Relaxed structures from a DFT study of the aqueous equilibrium [LaF5(H2O)]²⁻ ⇌ [LaF5(OH)]³⁻ + H⁺

They can include metastable forms and fragments. Learned potentials proposed many of the starting structures.

A dissolved species (5 F and 1 La atoms, charge -2, singlet), relaxed in B3LYP-D4 in a continuum of water:
6
pbc="F F F"
La 0.007 -0.006 0.006
F 0.165 -1.672 -1.685
F -0.745 -1.609 1.536
F -0.192 1.683 1.671
F 2.292 0.434 -0.218
F -1.527 1.17 -1.31

A dissolved species (5 F and 1 La atoms, charge -2, singlet), relaxed in B3LYP-D4 in a continuum of water:
6
pbc="F F F"
La 0.004 0.022 0.033
F -2.369 -0.119 -0.017
F 2.374 -0.027 -0.157
F -0.095 0.966 -2.107
F 0.066 -2.293 0.364
F 0.02 1.451 1.883

A dissolved species (5 F and 1 La atoms, charge -2, singlet), relaxed in B3LYP-D4 in a continuum of water:
6
pbc="F F F"
La -0.034 0.007 0.054
F 1.145 -1.969 0.652
F -1.437 0.105 1.916
F 2.036 1.103 0.194
F -0.89 -1.2 -1.764
F -0.82 1.954 -1.052

A dissolved species (5 F and 1 La atoms, charge -2, singlet), relaxed in B3LYP-D4 in a continuum of water:
6
pbc="F F F"
La -0.002 -0.01 0.021
F 0.138 0.172 2.345
F 0.506 1.845 -1.312
F -0.649 -2.04 -0.944
F -2.271 0.705 0.007
F 2.279 -0.672 -0.116

A dissolved species (5 F and 1 La atoms, charge -2, singlet), relaxed in B3LYP-D4 in a continuum of water:
6
pbc="F F F"
La 0.086 -0.021 0.032
F -0.37 2.211 0.64
F 0.475 0.868 -2.13
F -0.947 -1.795 -1.127
F 2.174 -0.696 0.81
F -1.418 -0.566 1.775

A dissolved species (5 F and 1 La atoms, charge -2, singlet), relaxed in B3LYP-D4 in a continuum of water:
6
pbc="F F F"
La -0.022 -0.019 0.002
F 0.433 2.276 -0.032
F -0.205 0.13 2.367
F 1.674 -1.61 0.271
F -2.241 -0.698 -0.266
F 0.362 -0.079 -2.343

A dissolved species with 12 outer waters (5 F, 24 H, 1 La and 12 O atoms, charge -2, singlet), relaxed in B3LYP-D4 in a continuum of water:
42
pbc="F F F"
La -0.455 0.962 -0.424
F -0.411 -0.628 -2.241
F -2.329 -0.154 0.62
F -0.141 2.37 1.509
F 1.841 1.385 -0.937
F -1.495 2.609 -1.74
O 1.581 -1.731 -3.644
H 1.499 -2.677 -3.39
H 0.822 -1.295 -3.187
O -2.684 -2.812 0.409
H -2.62 -1.828 0.469
H -2.503 -3.121 1.324
O -1.187 -0.866 2.924
H -0.942 -0.049 3.421
H -1.707 -0.553 2.145
O 0.514 4.858 0.787
H 0.25 3.961 1.104
H -0.097 5.037 0.035
O 0.796 -1.051 0.953
H 0.53 -1.822 0.401
H 0.218 -1.098 1.748
O -2.024 -3.455 3.088
H -1.669 -2.539 3.185
H -1.244 -4.029 3.112
O -0.247 -2.9 -0.867
H -1.131 -3.011 -0.436
H -0.356 -2.097 -1.435
O -1.215 5.171 -1.386
H -1.332 4.2 -1.575
H -0.749 5.525 -2.158
O 2.756 3.882 -0.606
H 2.011 4.295 -0.114
H 2.455 2.954 -0.746
O 3.447 -0.525 -1.904
H 2.877 0.187 -1.53
H 2.855 -0.991 -2.536
O 1.198 -4.367 -2.644
H 0.596 -3.971 -1.965
H 0.622 -4.898 -3.213
O -0.455 1.574 3.976
H 0.414 1.568 4.405
H -0.291 1.929 3.061

A dissolved species with 12 outer waters (5 F, 24 H, 1 La and 12 O atoms, charge -2, singlet), relaxed in B3LYP-D4 in a continuum of water:
42
pbc="F F F"
La -0.547 0.627 -0.384
F -0.227 -1.048 -2.094
F -0.647 -1.219 1.108
F -0.983 1.964 1.578
F 1.462 1.769 -0.718
F -2.456 1.418 -1.474
O -2.333 4.212 1.56
H -2.999 4.153 2.262
H -1.827 3.359 1.613
O -3.422 3.821 -0.977
H -3.083 4.008 -0.071
H -3.083 2.912 -1.181
O -0.227 -5.083 -0.38
H -0.725 -4.464 -0.973
H 0.339 -5.598 -0.974
O -2.271 5.545 -2.758
H -2.704 4.932 -2.109
H -2.989 6.113 -3.075
O -0.44 -1.106 3.773
H -0.223 -0.161 3.939
H -0.575 -1.148 2.796
O 3.521 0.237 -1.373
H 2.784 0.845 -1.117
H 3.089 -0.651 -1.425
O 4.289 0.887 -3.914
H 5.254 0.807 -3.927
H 4.03 0.648 -2.987
O -1.621 -3.263 -1.87
H -1.101 -2.425 -1.993
H -1.853 -3.553 -2.765
O 1.683 -2.935 3.655
H 1.615 -3.102 2.689
H 0.978 -2.266 3.809
O 0.11 1.632 3.943
H -0.439 2.099 4.589
H -0.314 1.813 3.064
O 2.157 -2.156 -1.596
H 1.293 -1.764 -1.871
H 1.958 -2.512 -0.7
O 1.235 -3.086 0.872
H 0.76 -3.867 0.502
H 0.531 -2.395 0.955

A dissolved species with 12 outer waters (5 F, 28 H, 1 La and 14 O atoms, charge -2, singlet), relaxed in B3LYP-D4 in a continuum of water:
48
pbc="F F F"
La -0.022 -0.146 0.678
F 0.598 -2.17 1.799
F -2.004 1.174 1.367
F 2.037 0.827 0.028
F -0.708 0.902 -1.422
F 0.67 0.79 2.752
O 0.802 -1.854 -1.332
O -2.191 -1.775 0.314
H 1.358 -1.538 -2.085
H 1.275 -2.616 -0.921
H -2.084 -2.232 -0.553
H -2.974 -1.191 0.2
O -3.027 0.548 -2.564
H -2.124 0.661 -2.163
H -3.004 -0.323 -2.988
O 4.969 -2.274 -0.013
H 5.92 -2.117 0.076
H 4.632 -1.487 -0.514
O 0.456 4.066 5.659
H 1.187 4.682 5.812
H 0.528 3.825 4.699
O 0.626 3.382 3.025
H -0.215 3.619 2.572
H 0.669 2.391 2.939
O 0.782 1.437 -3.483
H 0.192 1.257 -2.699
H 0.179 1.553 -4.233
O -4.113 0.258 -0.003
H -3.852 0.387 -0.944
H -3.409 0.725 0.503
O 2.245 -0.822 -3.426
H 2.26 -1.295 -4.271
H 1.714 0.007 -3.576
O -2.823 -0.347 3.431
H -2.528 0.236 2.694
H -2.884 -1.225 3.025
O 4.011 -0.106 -1.371
H 3.275 0.272 -0.816
H 3.551 -0.41 -2.18
O -1.8 3.772 1.676
H -1.936 2.795 1.562
H -2.51 4.057 2.27
O 1.812 -3.845 0.266
H 1.277 -4.649 0.194
H 1.343 -3.277 0.943
O -1.56 -2.944 -2.119
H -1.931 -2.432 -2.854
H -0.667 -2.546 -1.953

A dissolved species with 12 outer waters (5 F, 28 H, 1 La and 14 O atoms, charge -2, singlet), relaxed in B3LYP-D4 in a continuum of water:
48
pbc="F F F"
La -0.5 1.447 0.586
F -0.719 0.156 2.605
F -2.808 1.962 1.051
F 1.918 1.025 0.64
F -1.143 1.909 -1.71
F -0.021 3.643 1.269
O -0.284 -1.041 -0.449
O -3.584 0.548 -1.091
H 0.445 -1.482 0.045
H -1.136 -1.508 -0.251
H -2.822 0.858 -1.616
H -3.484 1.079 -0.265
O 4.173 -2.144 -0.705
H 3.436 -2.109 -0.055
H 3.757 -2.449 -1.545
O -0.228 -0.193 -3.073
H -0.19 -0.692 -2.226
H -0.563 0.678 -2.758
O 0.937 -1.694 3.51
H 0.395 -2.47 3.719
H 0.291 -0.999 3.222
O 3.751 0.598 -1.277
H 3.074 0.814 -0.593
H 4.014 -0.327 -1.063
O 3.023 -2.756 -3.176
H 2.175 -3.216 -3.086
H 2.782 -1.818 -3.4
O -2.413 4.244 -1.837
H -2.918 4.285 -1.011
H -1.946 3.375 -1.794
O 2.557 3.333 1.963
H 1.63 3.619 1.79
H 2.557 2.447 1.543
O 2.46 -0.12 -3.626
H 1.488 -0.08 -3.447
H 2.886 0.222 -2.803
O 2.017 -1.628 0.967
H 2.07 -0.644 0.906
H 1.723 -1.796 1.893
O -4.503 0.845 2.777
H -3.904 1.322 2.153
H -4.057 -0.02 2.882
O -2.811 -1.42 2.715
H -2.672 -2.123 3.367
H -1.992 -0.858 2.737
O -2.814 -1.927 -0.023
H -2.89 -1.81 0.952
H -3.159 -1.087 -0.409

A dissolved species (5 F, 1 H, 1 La and 1 O atoms, charge -3, singlet), relaxed in B3LYP-D4 in a continuum of water:
8
pbc="F F F"
La 0.151 -0.192 0.303
F 2.317 -0.513 -0.679
F 0.911 1.872 1.263
F -1.949 0.038 1.434
F 0.927 -1.321 2.266
F -0.552 -2.311 -0.573
O -0.712 0.974 -1.634
H -1.092 1.453 -2.38

A dissolved species (5 F, 1 H, 1 La and 1 O atoms, charge -3, singlet), relaxed in B3LYP-D4 in a continuum of water:
8
pbc="F F F"
La 0.16 0.296 0.193
F 1.103 2.027 1.558
F -1.797 0.438 1.575
F 1.138 -1.3 1.696
F 2.185 0.267 -1.092
F -0.695 1.993 -1.272
O -0.841 -1.489 -1.099
H -1.254 -2.23 -1.558

A dissolved species (5 F, 1 H, 1 La and 1 O atoms, charge -3, singlet), relaxed in B3LYP-D4 in a continuum of water:
8
pbc="F F F"
La 0.066 0.355 0.168
F 0.848 2.156 1.549
F -1.741 0.085 1.723
F 1.442 -1.148 1.435
F 1.896 0.787 -1.319
F -1.32 1.825 -1.122
O -0.702 -1.561 -1.176
H -0.489 -2.5 -1.258

A dissolved species (5 F, 1 H, 1 La and 1 O atoms, charge -3, singlet), relaxed in B3LYP-D4 in a continuum of water:
8
pbc="F F F"
La -0.055 0.359 -0.136
F 0.487 -0.272 -2.386
F 2.224 1.005 0.241
F -0.501 2.571 -0.944
F -2.366 -0.153 -0.522
F -0.602 1.155 2.06
O 0.367 -1.885 0.671
H 0.446 -2.781 1.017

A dissolved species (5 F, 1 H, 1 La and 1 O atoms, charge -3, singlet), relaxed in B3LYP-D4 in a continuum of water:
8
pbc="F F F"
La -0.177 -0.283 0.184
F -2.084 -0.251 -1.271
F 1.662 -0.419 1.717
F -1.189 -2.106 1.367
F -1.324 1.215 1.667
F 0.837 -1.936 -1.227
O 0.872 1.534 -1.03
H 1.403 2.245 -1.408

A dissolved species (5 F, 1 H, 1 La and 1 O atoms, charge -3, singlet), relaxed in B3LYP-D4 in a continuum of water:
8
pbc="F F F"
La 0.001 0.328 0.199
F -0.068 2.267 1.606
F 2.253 0.9 -0.398
F -2.26 -0.122 0.858
F 0.821 -0.87 2.108
F -0.792 1.701 -1.601
O 0.064 -1.668 -1.181
H -0.019 -2.536 -1.591

A dissolved species with 12 outer waters (5 F, 25 H, 1 La and 13 O atoms, charge -3, singlet), relaxed in B3LYP-D4 in a continuum of water:
44
pbc="F F F"
La -0.088 0.303 -0.067
F 0.487 -2.039 -0.335
F 1.108 1.418 -1.89
F 1.94 0.464 1.18
F -0.677 2.55 0.636
F -1.796 0.016 -1.725
O -1.63 -0.295 1.778
H -2.023 0.459 2.241
O -2.602 -3.959 -2.695
H -2.164 -3.152 -3.082
H -2.289 -4.697 -3.239
O 0.41 4.869 0.171
H 0.768 5.179 1.016
H -0.024 3.997 0.38
O 2.406 3.665 -1.372
H 1.922 2.835 -1.614
H 1.743 4.178 -0.855
O -1.393 -3.912 -0.172
H -0.682 -3.228 -0.248
H -1.797 -3.963 -1.069
O -1.352 -1.743 -3.606
H -0.415 -1.998 -3.427
H -1.548 -1.057 -2.911
O -0.013 -1.322 3.532
H -0.675 -0.954 2.847
H -0.538 -1.881 4.123
O -1.305 2.712 3.238
H -1.072 2.649 2.282
H -0.633 2.162 3.697
O 3.695 2.399 0.804
H 3.312 2.887 0.041
H 3.047 1.666 0.965
O 1.231 -2.436 -2.858
H 1.014 -2.318 -1.901
H 1.745 -1.63 -3.098
O 0.622 1.121 4.56
H 0.461 1.117 5.515
H 0.413 0.197 4.26
O 2.555 -0.063 -3.469
H 2.005 0.542 -2.899
H 2.362 0.206 -4.38
O -3.229 -2.393 1.328
H -2.627 -2.969 0.806
H -2.676 -1.581 1.514

A dissolved species with 12 outer waters (5 F, 25 H, 1 La and 13 O atoms, charge -3, singlet), relaxed in B3LYP-D4 in a continuum of water:
44
pbc="F F F"
La 0.223 -0.338 -0.148
F 0.098 -2.761 -0.238
F 2.336 -0.404 -1.354
F 1.463 -0.645 1.952
F 0.052 2.039 -0.644
F -1.02 -0.518 -2.204
O -1.949 -0.121 1.04
H -2.641 0.134 0.408
O -3.897 -2.82 -1.144
H -3.356 -2.854 -0.316
H -3.234 -2.93 -1.863
O -1.865 -2.842 -3.093
H -1.51 -1.958 -2.81
H -2.206 -2.701 -3.989
O 2.816 1.659 2.135
H 2.361 0.785 2.134
H 3.201 1.72 1.228
O 1.975 -3.294 1.603
H 1.301 -3.28 0.884
H 1.951 -2.358 1.895
O -1.55 1.658 2.953
H -1.747 1.005 2.21
H -0.846 2.237 2.583
O -3.622 -0.017 -1.616
H -2.675 -0.106 -1.869
H -3.875 -0.943 -1.408
O 1.932 3.274 -1.934
H 1.77 4.227 -1.975
H 1.156 2.878 -1.449
O -2.26 -2.776 1.095
H -1.411 -2.968 0.636
H -2.218 -1.775 1.167
O 3.751 1.69 -0.482
H 3.304 0.863 -0.79
H 3.248 2.393 -0.946
O 0.504 3.164 1.739
H 1.343 2.694 1.961
H 0.297 2.829 0.834
O 0.091 -0.198 4.231
H 0.625 -0.426 3.438
H -0.533 0.482 3.883
O 2.222 1 -3.641
H 2.266 0.415 -2.849
H 2.132 1.89 -3.247

A dissolved species with 12 outer waters (5 F, 29 H, 1 La and 15 O atoms, charge -3, singlet), relaxed in B3LYP-D4 in a continuum of water:
50
pbc="F F F"
La -0.069 -0.68 0.224
F -0.462 -2.857 1.182
F 2.421 -0.994 0.109
F 0.394 0.502 -1.914
F -1.845 0.065 1.704
F -2.068 -1.058 -1.056
O 0.59 1.711 0.825
O 0.469 -2.655 -1.914
O 0.872 -0.727 2.894
H 1.373 1.963 0.316
H 1.445 -2.757 -1.96
H 0.223 -2.169 -2.733
H 1.012 0.204 3.176
H 1.766 -1.131 2.883
O -4.431 -0.506 1.757
H -3.463 -0.308 1.718
H -4.829 0.084 1.082
O -1.804 1.839 3.66
H -1.853 1.174 2.929
H -0.849 2.046 3.703
O 0.98 2.009 3.313
H 0.876 1.967 2.281
H 1.772 2.535 3.495
O 2.035 2.481 -2.169
H 1.379 1.731 -2.111
H 2.33 2.491 -3.091
O -3.072 1.306 -1.525
H -2.691 0.4 -1.364
H -2.471 1.925 -1.043
O 3.385 -1.888 2.378
H 3.127 -1.553 1.481
H 4.132 -1.334 2.65
O -0.236 -0.907 -3.981
H 0.013 -0.275 -3.249
H 0.455 -0.808 -4.651
O 3.845 1.243 -0.409
H 3.332 0.428 -0.206
H 3.278 1.724 -1.053
O -5.432 1.254 -0.225
H -6.068 0.839 -0.827
H -4.58 1.295 -0.741
O 3.249 -2.694 -1.692
H 3.035 -2.007 -1.009
H 3.683 -2.21 -2.411
O -1.423 3.057 -0.143
H -1.049 3.694 -0.77
H -0.62 2.551 0.227
O -0.898 -4.717 -0.603
H -0.798 -4.097 0.166
H -0.464 -4.189 -1.304

A dissolved species with 12 outer waters (5 F, 29 H, 1 La and 15 O atoms, charge -3, singlet), relaxed in B3LYP-D4 in a continuum of water:
50
pbc="F F F"
La -0.243 -0.243 0.289
F 0.218 -2.314 -0.892
F 2.263 -0.32 0.312
F 0.134 2.057 -0.578
F -1.619 -1.689 1.569
F -2.218 0.087 -0.983
O -0.012 0.833 2.525
O 2.324 1.223 -1.902
O 1.985 -0.854 3.034
H 0.41 1.699 2.394
H 2.478 0.553 -1.198
H 1.532 1.691 -1.548
H 1.224 -0.201 2.968
H 2.322 -0.84 2.116
O -1.612 0.959 4.55
H -0.948 0.924 3.771
H -1.169 0.509 5.284
O -4.708 1.099 1.559
H -5.597 1.199 1.929
H -4.253 0.459 2.167
O -1.104 3.254 -2.634
H -0.667 2.819 -1.866
H -1.053 2.587 -3.357
O 0.044 -2.212 -3.525
H 0.147 -2.284 -2.543
H 0.619 -1.457 -3.782
O -2.342 -0.757 -3.46
H -1.557 -1.351 -3.516
H -2.334 -0.44 -2.518
O 3.656 1.687 1.344
H 4.257 1.993 0.648
H 3.174 0.919 0.943
O -3.389 -0.658 3.184
H -2.817 -0.092 3.758
H -2.739 -1.092 2.568
O 1.5 0.09 -4.194
H 2.238 0.08 -4.821
H 1.856 0.497 -3.356
O 1.394 3.359 1.403
H 2.232 2.846 1.425
H 0.901 2.953 0.652
O 0.714 -4.373 0.636
H 0.546 -3.603 0.029
H 1.541 -4.766 0.321
O -0.967 1.322 -4.658
H -0.06 0.95 -4.58
H -1.538 0.61 -4.277
O 1.001 -3.443 3.272
H 0.906 -3.754 2.344
H 1.33 -2.516 3.192
